Relaxed point defects in In2Al4O9 (P-3c1)

Each is one defect in a periodic cell, named by the atoms that it adds and removes. Nearby atoms may have rearranged, and its site needn't be the most stable one. Unless it was free, the lattice is the bulk crystal's, which may come from another functional.

One interstitial Zn atom (Al24In12O54Zn), relaxed in r2SCAN with the lattice free:
91
Lattice="0.193 0.1669 13.884 7.4055 4.1619 -13.7246 0.1748 8.8556 13.9899" pbc="T T T"
O 5.472 4.371 -7.893
Al 5.086 2.944 -6.66
O 6.649 6.05 -5.645
Al 2.553 1.526 -4.195
Al 5.094 5.753 -4.023
O 3.417 2.923 -3.32
O 5.969 4.332 -3.302
O 5.899 7.222 -3.279
Al 5.074 2.887 -2.476
O 4.454 4.192 -1.088
O 6.737 6.022 -1.031
O 6.988 8.52 -0.95
Al 5.055 5.745 -0.297
Al 7.55 10.085 -0.015
Al 7.563 7.162 0.352
O 0.987 1.52 1.112
O 5.646 4.406 1.08
O 3.497 5.817 1.084
O 5.803 6.947 1.065
O 3.391 2.573 1.156
O 6.075 10.201 1.213
In 2.421 4.251 1.994
In 5.052 8.614 2.124
Al 4.926 5.696 2.23
In 7.539 12.979 2.364
Al 7.541 10.101 2.731
O 1.86 2.787 3.421
O 6.291 5.708 3.357
O 4.154 6.997 3.5
O 4.242 4.347 3.622
O 6.66 8.708 3.567
O 6.683 11.47 3.567
Zn 7.538 7.034 4.084
Al 4.978 5.748 4.713
In 2.34 4.076 5.114
In 0.44 0.43 5.176
In 5.261 8.866 5.236
O 3.396 5.972 5.703
O 5.869 6.995 5.778
O 3.856 2.843 5.904
O 0.617 4.48 6.139
O 3.404 8.735 6.141
O 6.104 10.597 6.065
O 1.354 2.103 6.229
Al 5.386 5.958 7.182
Al 2.706 7.432 7.261
Al 0.448 3.172 7.426
O 1.656 6.172 8.194
O 4.364 7.128 8.166
O 6.923 11.599 8.206
O 4.757 4.651 8.322
O 4.249 10.506 8.285
O 1.978 2.893 8.403
O 7.191 9.025 8.45
In 0.253 0.187 8.917
In 2.791 4.642 9.057
In 5.22 8.846 9.094
Al 0.19 5.925 9.683
O 1.046 1.61 10.499
O 1.051 4.519 10.549
O 1.042 7.394 10.533
O 3.591 5.983 10.576
O 3.571 8.88 10.593
O 6.093 10.314 10.637
Al 0.177 3.056 11.332
Al 2.721 7.42 11.429
In 2.694 4.477 12.058
In 5.254 8.86 12.129
O 4.152 7.227 12.846
O 1.651 2.871 12.859
O 1.828 6.207 12.863
O 2.116 8.711 12.906
O 4.364 10.546 12.954
O 6.693 11.557 12.967
Al 2.693 10.263 13.835
Al 2.656 7.372 14.188
Al 5.235 11.687 14.259
O 0.723 4.557 15
O 0.992 7.109 15.057
O 3.344 8.916 15.084
Al 2.828 10.192 16.601
O 1.774 5.815 17.385
O 2.061 8.724 17.372
O 4.457 10.259 17.529
Al 2.626 7.209 18.233
Al 5.314 11.725 18.366
O 1.482 7.411 19.819
Al 0.356 6.229 20.744
Al 3.072 10.425 20.917
O 2.364 9.155 22.163
In 0.404 8.98 25.944
